Relaxed structures: Ge/Si0.34375Ge0.65625 on Si0.25Ge0.75(001)

Each layer is strained to the substrate's lattice, and an alloy is one quasirandom cell.

A superlattice of the two layers (Ge81Si15), relaxed in r2SCAN:
96
Lattice="7.9139 0 0 0 7.9139 0 0 0 33.7266" pbc="T T T"
Ge 7.908 0.017 0.703
Ge -0.001 3.939 0.714
Ge 3.957 3.965 0.734
Ge 3.963 7.905 0.728
Ge 1.975 3.958 2.145
Ge 5.939 3.958 2.147
Ge 1.973 7.912 2.137
Ge 5.941 7.912 2.147
Ge 1.978 1.977 3.562
Ge 5.936 1.978 3.565
Ge 1.974 5.936 3.564
Ge 5.94 5.935 3.568
Ge 0.001 1.977 4.987
Ge 3.957 1.978 4.985
Ge 0.001 5.937 4.99
Ge 3.957 5.936 4.984
Ge 0 0 6.411
Ge 3.957 -0.001 6.408
Ge 0.001 3.956 6.409
Ge 3.956 3.957 6.407
Ge 1.979 0 7.831
Ge 5.935 0 7.831
Ge 1.979 3.957 7.831
Ge 5.935 3.957 7.831
Ge 1.979 1.978 9.253
Ge 5.936 1.978 9.254
Ge 1.979 5.936 9.253
Ge 5.936 5.936 9.254
Ge 0.001 1.978 10.676
Ge 3.956 1.978 10.675
Ge 0.001 5.936 10.677
Ge 3.956 5.936 10.676
Ge 0.002 0.001 12.101
Ge 3.956 0.001 12.1
Ge 0 3.956 12.098
Ge 3.957 3.956 12.095
Ge 1.98 0.002 13.529
Ge 5.935 0.002 13.52
Ge 1.98 3.955 13.517
Ge 5.934 3.955 13.517
Ge 5.935 1.98 14.943
Ge 1.982 5.928 14.943
Ge 5.933 5.934 14.934
Ge 1.98 1.986 14.952
Ge 3.962 1.985 16.375
Ge 7.91 1.987 16.369
Ge 3.962 5.93 16.367
Ge 7.91 5.927 16.352
Ge 3.984 3.96 17.811
Ge 7.888 3.966 17.8
Ge 3.959 7.912 17.784
Ge 7.912 7.906 17.763
Ge 1.974 3.978 19.209
Si 5.941 3.978 19.201
Ge 1.968 7.892 19.191
Ge 5.947 7.893 19.198
Ge 1.947 1.968 20.607
Ge 5.969 2.007 20.585
Si 1.973 5.944 20.572
Si 5.942 5.91 20.55
Ge 7.911 5.932 21.941
Ge 3.962 5.96 21.916
Ge 3.963 1.954 21.982
Si 7.91 1.981 22.004
Si 7.885 0.008 23.317
Si 0.025 3.948 23.322
Ge 3.93 3.975 23.343
Si 3.986 7.896 23.337
Si 1.948 3.985 24.694
Ge 5.966 3.984 24.694
Ge 1.974 7.887 24.673
Si 5.94 7.886 24.672
Si 5.943 5.964 26.044
Ge 5.938 1.947 26.052
Ge 1.973 2.006 26.059
Si 1.969 5.911 26.05
Ge 3.96 5.931 27.409
Ge 7.909 5.937 27.417
Ge 3.96 1.984 27.473
Ge 7.909 1.979 27.48
Ge 3.989 3.974 28.881
Ge 7.881 3.978 28.877
Ge 0.005 7.895 28.859
Ge 3.951 7.898 28.859
Ge 1.975 3.986 30.273
Si 5.938 3.987 30.28
Ge 1.974 7.883 30.283
Ge 5.939 7.884 30.273
Ge 5.964 2.006 31.649
Si 5.935 5.911 31.638
Ge 1.95 1.98 31.674
Si 1.978 5.932 31.661
Ge 3.962 5.932 33.013
Ge 7.909 5.929 33.015
Ge 3.963 1.981 33.054
Si 7.908 1.983 33.057
